Relaxed structures from a DFT study of pyrrole adsorbed on bare Mo(110)

They can include metastable forms and reference structures, such as a clean host or a free molecule. Learned potentials proposed many of the starting structures, and made any amorphous part.

A slab (C4H5Mo64N), relaxed in r2SCAN+rVV10 with the first 32 atoms held:
74
Lattice="10.8912 0 0 -3.6304 10.2683 0 0 0 28" pbc="T T F"
Mo 0.908 1.284 5
Mo 3.63 1.284 5
Mo 6.353 1.284 5
Mo 9.076 1.284 5
Mo 0 3.851 5
Mo 2.723 3.851 5
Mo 5.446 3.851 5
Mo 8.168 3.851 5
Mo -0.908 6.418 5
Mo 1.815 6.418 5
Mo 4.538 6.418 5
Mo 7.261 6.418 5
Mo -1.815 8.985 5
Mo 0.908 8.985 5
Mo 3.63 8.985 5
Mo 6.353 8.985 5
Mo 0 0 7.223
Mo 2.723 0 7.223
Mo 5.446 0 7.223
Mo 8.168 0 7.223
Mo -0.908 2.567 7.223
Mo 1.815 2.567 7.223
Mo 4.538 2.567 7.223
Mo 7.261 2.567 7.223
Mo -1.815 5.134 7.223
Mo 0.908 5.134 7.223
Mo 3.63 5.134 7.223
Mo 6.353 5.134 7.223
Mo -2.723 7.701 7.223
Mo 0 7.701 7.223
Mo 2.723 7.701 7.223
Mo 5.446 7.701 7.223
Mo 6.336 1.259 9.42
Mo 9.078 1.281 9.448
Mo 0.003 3.85 9.449
Mo 2.728 3.847 9.444
Mo -0.89 6.441 9.421
Mo 6.358 8.981 9.444
Mo 0.887 1.298 9.472
Mo 3.622 1.288 9.466
Mo 5.451 3.847 9.463
Mo 8.165 3.853 9.452
Mo 1.821 6.414 9.455
Mo 4.552 6.407 9.455
Mo 7.266 6.413 9.463
Mo -1.822 8.991 9.466
Mo 0.908 8.984 9.46
Mo 3.636 8.98 9.455
Mo 10.873 0.01 11.587
Mo 7.245 2.53 11.588
Mo 1.799 2.58 11.587
Mo 4.507 2.566 11.594
Mo 0.941 5.128 11.565
Mo 3.64 5.125 11.594
Mo -1.786 5.159 11.59
Mo -2.733 7.73 11.593
Mo 0.005 7.712 11.566
Mo 2.73 7.695 11.587
Mo 5.457 7.694 11.594
Mo 4.554 10.238 11.565
Mo -0.904 10.265 11.601
Mo 1.806 10.258 11.566
Mo 9.906 2.622 11.749
Mo 6.305 5.168 11.719
C 6.97 3.245 13.649
C 8.381 2.787 13.67
C 9.237 3.986 13.672
C 8.343 5.171 13.652
N 6.955 4.708 13.774
H 8.648 1.925 14.272
H 6.247 2.748 14.289
H -0.754 4.013 14.275
H 8.576 6.015 14.292
H 6.456 5.062 14.584

A slab (C4H5Mo64N), relaxed in r2SCAN+rVV10 with the first 32 atoms held:
74
Lattice="10.8912 0 0 -3.6304 10.2683 0 0 0 28" pbc="T T F"
Mo 0.908 1.284 5
Mo 3.63 1.284 5
Mo 6.353 1.284 5
Mo 9.076 1.284 5
Mo 0 3.851 5
Mo 2.723 3.851 5
Mo 5.446 3.851 5
Mo 8.168 3.851 5
Mo -0.908 6.418 5
Mo 1.815 6.418 5
Mo 4.538 6.418 5
Mo 7.261 6.418 5
Mo -1.815 8.985 5
Mo 0.908 8.985 5
Mo 3.63 8.985 5
Mo 6.353 8.985 5
Mo 0 0 7.223
Mo 2.723 0 7.223
Mo 5.446 0 7.223
Mo 8.168 0 7.223
Mo -0.908 2.567 7.223
Mo 1.815 2.567 7.223
Mo 4.538 2.567 7.223
Mo 7.261 2.567 7.223
Mo -1.815 5.134 7.223
Mo 0.908 5.134 7.223
Mo 3.63 5.134 7.223
Mo 6.353 5.134 7.223
Mo -2.723 7.701 7.223
Mo 0 7.701 7.223
Mo 2.723 7.701 7.223
Mo 5.446 7.701 7.223
Mo 3.622 1.27 9.435
Mo 0.007 3.848 9.44
Mo 5.452 3.831 9.449
Mo 1.813 6.417 9.44
Mo 7.267 6.424 9.441
Mo 3.633 8.981 9.438
Mo 0.91 1.284 9.456
Mo 6.349 1.286 9.457
Mo 9.064 1.291 9.456
Mo 2.734 3.842 9.461
Mo 8.171 3.87 9.453
Mo -0.899 6.414 9.462
Mo 4.551 6.408 9.461
Mo -1.817 8.981 9.464
Mo 0.91 8.986 9.461
Mo 6.351 8.988 9.455
Mo 0.016 -0.001 11.597
Mo 4.527 2.528 11.647
Mo -0.902 2.555 11.58
Mo 1.815 2.567 11.578
Mo -1.767 5.14 11.562
Mo 0.919 5.119 11.591
Mo 3.604 5.188 11.595
Mo 0.008 7.706 11.591
Mo 2.733 7.693 11.585
Mo 5.446 7.738 11.578
Mo 8.169 7.696 11.579
Mo 4.534 10.25 11.586
Mo -0.921 10.256 11.591
Mo 1.825 10.253 11.563
Mo 7.297 2.562 11.699
Mo 6.349 5.141 11.714
C 4.87 4.505 13.504
C 6.344 2.701 13.75
N 4.92 3.042 13.723
C 7.087 3.949 13.838
H 3.957 4.978 13.897
C 6.171 5.061 13.877
H 8.086 4.001 14.249
H 6.595 1.842 14.36
H 4.382 2.709 14.518
H 6.326 5.96 14.455

A slab (C4H5Mo64N), relaxed in r2SCAN+rVV10 with the first 32 atoms held:
74
Lattice="10.8912 0 0 -3.6304 10.2683 0 0 0 28" pbc="T T F"
Mo 0.908 1.284 5
Mo 3.63 1.284 5
Mo 6.353 1.284 5
Mo 9.076 1.284 5
Mo 0 3.851 5
Mo 2.723 3.851 5
Mo 5.446 3.851 5
Mo 8.168 3.851 5
Mo -0.908 6.418 5
Mo 1.815 6.418 5
Mo 4.538 6.418 5
Mo 7.261 6.418 5
Mo -1.815 8.985 5
Mo 0.908 8.985 5
Mo 3.63 8.985 5
Mo 6.353 8.985 5
Mo 0 0 7.223
Mo 2.723 0 7.223
Mo 5.446 0 7.223
Mo 8.168 0 7.223
Mo -0.908 2.567 7.223
Mo 1.815 2.567 7.223
Mo 4.538 2.567 7.223
Mo 7.261 2.567 7.223
Mo -1.815 5.134 7.223
Mo 0.908 5.134 7.223
Mo 3.63 5.134 7.223
Mo 6.353 5.134 7.223
Mo -2.723 7.701 7.223
Mo 0 7.701 7.223
Mo 2.723 7.701 7.223
Mo 5.446 7.701 7.223
Mo 3.628 1.266 9.438
Mo 9.076 1.282 9.446
Mo 2.718 3.838 9.444
Mo -0.003 3.853 9.442
Mo 5.423 3.851 9.449
Mo -0.904 6.413 9.45
Mo 1.824 6.413 9.449
Mo 7.268 6.441 9.43
Mo 0.904 1.282 9.463
Mo 6.349 1.285 9.459
Mo 8.158 3.851 9.451
Mo 4.542 6.409 9.483
Mo -1.813 8.99 9.464
Mo 0.906 8.989 9.45
Mo 3.633 8.988 9.457
Mo 6.344 8.992 9.461
Mo 2.74 0.028 11.584
Mo 5.434 0.022 11.588
Mo 8.161 0.002 11.594
Mo 7.284 2.546 11.605
Mo 1.785 2.561 11.574
Mo 4.545 2.627 11.645
Mo 9.966 2.582 11.583
Mo -1.792 5.136 11.591
Mo 0.909 5.133 11.589
Mo 6.44 5.197 11.644
Mo -2.697 7.732 11.557
Mo 0.009 7.708 11.592
Mo 2.696 7.731 11.581
Mo 5.424 7.685 11.639
Mo 7.24 10.26 11.595
Mo 3.525 5.164 11.705
C 6.048 3.634 13.514
C 4.549 3.69 13.622
C 5.481 5.89 13.613
N 4.222 5.127 13.745
C 6.588 4.969 13.797
H 6.577 2.776 13.946
H 5.463 6.869 14.097
H 4.05 3.094 14.386
H 7.47 5.146 14.398
H 3.642 5.366 14.542

A slab (C4H5Mo64N), relaxed in r2SCAN+rVV10 with the first 32 atoms held:
74
Lattice="10.8912 0 0 -3.6304 10.2683 0 0 0 28" pbc="T T F"
Mo 0.908 1.284 5
Mo 3.63 1.284 5
Mo 6.353 1.284 5
Mo 9.076 1.284 5
Mo 0 3.851 5
Mo 2.723 3.851 5
Mo 5.446 3.851 5
Mo 8.168 3.851 5
Mo -0.908 6.418 5
Mo 1.815 6.418 5
Mo 4.538 6.418 5
Mo 7.261 6.418 5
Mo -1.815 8.985 5
Mo 0.908 8.985 5
Mo 3.63 8.985 5
Mo 6.353 8.985 5
Mo 0 0 7.223
Mo 2.723 0 7.223
Mo 5.446 0 7.223
Mo 8.168 0 7.223
Mo -0.908 2.567 7.223
Mo 1.815 2.567 7.223
Mo 4.538 2.567 7.223
Mo 7.261 2.567 7.223
Mo -1.815 5.134 7.223
Mo 0.908 5.134 7.223
Mo 3.63 5.134 7.223
Mo 6.353 5.134 7.223
Mo -2.723 7.701 7.223
Mo 0 7.701 7.223
Mo 2.723 7.701 7.223
Mo 5.446 7.701 7.223
Mo 3.633 1.284 9.439
Mo 9.07 1.277 9.441
Mo -0.006 3.87 9.449
Mo 5.439 3.854 9.44
Mo 1.824 6.431 9.435
Mo -1.818 8.988 9.438
Mo 0.895 1.293 9.461
Mo 6.346 1.287 9.463
Mo 8.167 3.831 9.453
Mo 2.712 3.859 9.461
Mo -0.903 6.415 9.456
Mo 4.536 6.417 9.456
Mo 7.273 6.41 9.456
Mo 0.905 8.984 9.461
Mo 3.633 8.989 9.464
Mo 6.356 8.982 9.455
Mo 2.713 0.008 11.585
Mo 8.168 0.005 11.58
Mo 1.841 2.513 11.595
Mo 4.527 2.583 11.591
Mo 7.214 2.562 11.562
Mo 3.632 5.134 11.577
Mo 6.347 5.145 11.58
Mo 0.919 5.173 11.646
Mo -2.719 7.72 11.586
Mo -0.009 7.718 11.563
Mo 2.736 7.713 11.591
Mo 5.43 7.702 11.597
Mo 7.26 10.232 11.578
Mo 1.808 10.264 11.591
Mo -0.903 2.561 11.715
Mo 9.043 5.14 11.698
C 0.58 3.188 13.504
N 0.547 4.651 13.722
C -0.872 5.009 13.746
C 9.26 3.77 13.836
C -0.727 2.647 13.876
H 1.488 2.706 13.9
H 8.263 3.731 14.253
H -1.114 5.874 14.352
H 10 1.753 14.461
H 1.091 4.983 14.513

A slab (C4H5Mo64N), relaxed in rev-vdW-DF2 with the first 32 atoms held:
74
Lattice="10.9054 0 0 -3.6351 10.2817 0 0 0 28.0364" pbc="T T F"
Mo 0.909 1.286 5.007
Mo 3.635 1.286 5.007
Mo 6.361 1.286 5.007
Mo 9.088 1.286 5.007
Mo 0 3.856 5.007
Mo 2.727 3.856 5.007
Mo 5.453 3.856 5.007
Mo 8.179 3.856 5.007
Mo -0.909 6.426 5.007
Mo 1.817 6.426 5.007
Mo 4.544 6.426 5.007
Mo 7.27 6.426 5.007
Mo -1.817 8.997 5.007
Mo 0.909 8.997 5.007
Mo 3.635 8.997 5.007
Mo 6.361 8.997 5.007
Mo 0 0 7.232
Mo 2.727 0 7.232
Mo 5.453 0 7.232
Mo 8.179 0 7.232
Mo -0.909 2.57 7.232
Mo 1.817 2.57 7.232
Mo 4.544 2.57 7.232
Mo 7.27 2.57 7.232
Mo -1.817 5.141 7.232
Mo 0.909 5.141 7.232
Mo 3.635 5.141 7.232
Mo 6.361 5.141 7.232
Mo -2.727 7.711 7.232
Mo 0 7.711 7.232
Mo 2.727 7.711 7.232
Mo 5.453 7.711 7.232
Mo 6.345 1.261 9.431
Mo -0.891 6.449 9.431
Mo 0.889 1.299 9.481
Mo 3.627 1.289 9.476
Mo 9.09 1.283 9.46
Mo 0.002 3.854 9.46
Mo 2.732 3.852 9.455
Mo 5.461 3.851 9.475
Mo 8.176 3.858 9.46
Mo 1.824 6.422 9.466
Mo 4.559 6.415 9.466
Mo 7.277 6.42 9.474
Mo -1.824 9.003 9.476
Mo 0.91 8.995 9.47
Mo 3.64 8.992 9.466
Mo 6.366 8.992 9.455
Mo 10.886 0.014 11.602
Mo 7.258 2.536 11.602
Mo 1.798 2.583 11.602
Mo 4.512 2.566 11.605
Mo 0.944 5.139 11.579
Mo 3.647 5.13 11.609
Mo -1.79 5.164 11.601
Mo -2.734 7.743 11.604
Mo 0.006 7.723 11.582
Mo 2.735 7.705 11.6
Mo 5.467 7.702 11.609
Mo 4.558 10.249 11.578
Mo -0.905 10.279 11.612
Mo 1.808 10.271 11.582
Mo 6.311 5.175 11.729
Mo 9.931 2.618 11.751
C 8.416 2.785 13.684
C 7.001 3.237 13.675
C 9.269 3.993 13.684
C 8.369 5.176 13.674
N 6.978 4.706 13.788
H 8.694 1.915 14.284
H 6.276 2.735 14.322
H -0.724 4.024 14.284
H 8.603 6.03 14.315
H 6.465 5.068 14.6

A slab (C4H5Mo64N), relaxed in vdW-DF2 with the first 32 atoms held:
74
Lattice="11.1831 0 0 -3.7277 10.5435 0 0 0 28.7504" pbc="T T F"
Mo 0.932 1.318 5.134
Mo 3.727 1.318 5.134
Mo 6.523 1.318 5.134
Mo 9.319 1.318 5.134
Mo 0 3.954 5.134
Mo 2.796 3.954 5.134
Mo 5.592 3.954 5.134
Mo 8.387 3.954 5.134
Mo -0.932 6.59 5.134
Mo 1.864 6.59 5.134
Mo 4.66 6.59 5.134
Mo 7.456 6.59 5.134
Mo -1.864 9.226 5.134
Mo 0.932 9.226 5.134
Mo 3.727 9.226 5.134
Mo 6.523 9.226 5.134
Mo 0 0 7.417
Mo 2.796 0 7.417
Mo 5.592 0 7.417
Mo 8.387 0 7.417
Mo -0.932 2.636 7.417
Mo 1.864 2.636 7.417
Mo 4.66 2.636 7.417
Mo 7.456 2.636 7.417
Mo -1.864 5.272 7.417
Mo 0.932 5.272 7.417
Mo 3.727 5.272 7.417
Mo 6.523 5.272 7.417
Mo -2.796 7.907 7.417
Mo 0 7.907 7.417
Mo 2.796 7.907 7.417
Mo 5.592 7.907 7.417
Mo 0.91 1.334 9.723
Mo 3.719 1.321 9.718
Mo 6.511 1.294 9.677
Mo 9.316 1.317 9.704
Mo 5.604 3.946 9.724
Mo -0.001 3.957 9.704
Mo 2.8 3.952 9.694
Mo 8.382 3.958 9.717
Mo -0.914 6.609 9.676
Mo 1.871 6.587 9.709
Mo 4.677 6.578 9.708
Mo 7.466 6.58 9.725
Mo -1.87 9.233 9.718
Mo 0.933 9.225 9.713
Mo 3.733 9.22 9.709
Mo 6.526 9.222 9.694
Mo 11.161 0.018 11.896
Mo 4.616 2.625 11.888
Mo 7.44 2.585 11.932
Mo 1.84 2.651 11.896
Mo -1.821 5.305 11.932
Mo 0.964 5.274 11.872
Mo 3.746 5.257 11.905
Mo 0.008 7.925 11.88
Mo 2.803 7.902 11.894
Mo 5.61 7.896 11.905
Mo -2.8 7.953 11.889
Mo -0.923 10.538 11.908
Mo 1.85 10.531 11.88
Mo 4.669 10.511 11.871
Mo 10.2 2.671 12.023
Mo 6.456 5.32 12.026
C 7.251 3.285 14.081
N 7.207 4.786 14.125
C 8.632 5.255 14.082
C 8.659 2.881 14.183
C 9.491 4.068 14.184
H 8.957 1.969 14.678
H 6.503 2.804 14.701
H -0.731 4.098 14.675
H 8.831 6.122 14.699
H 6.691 5.148 14.928
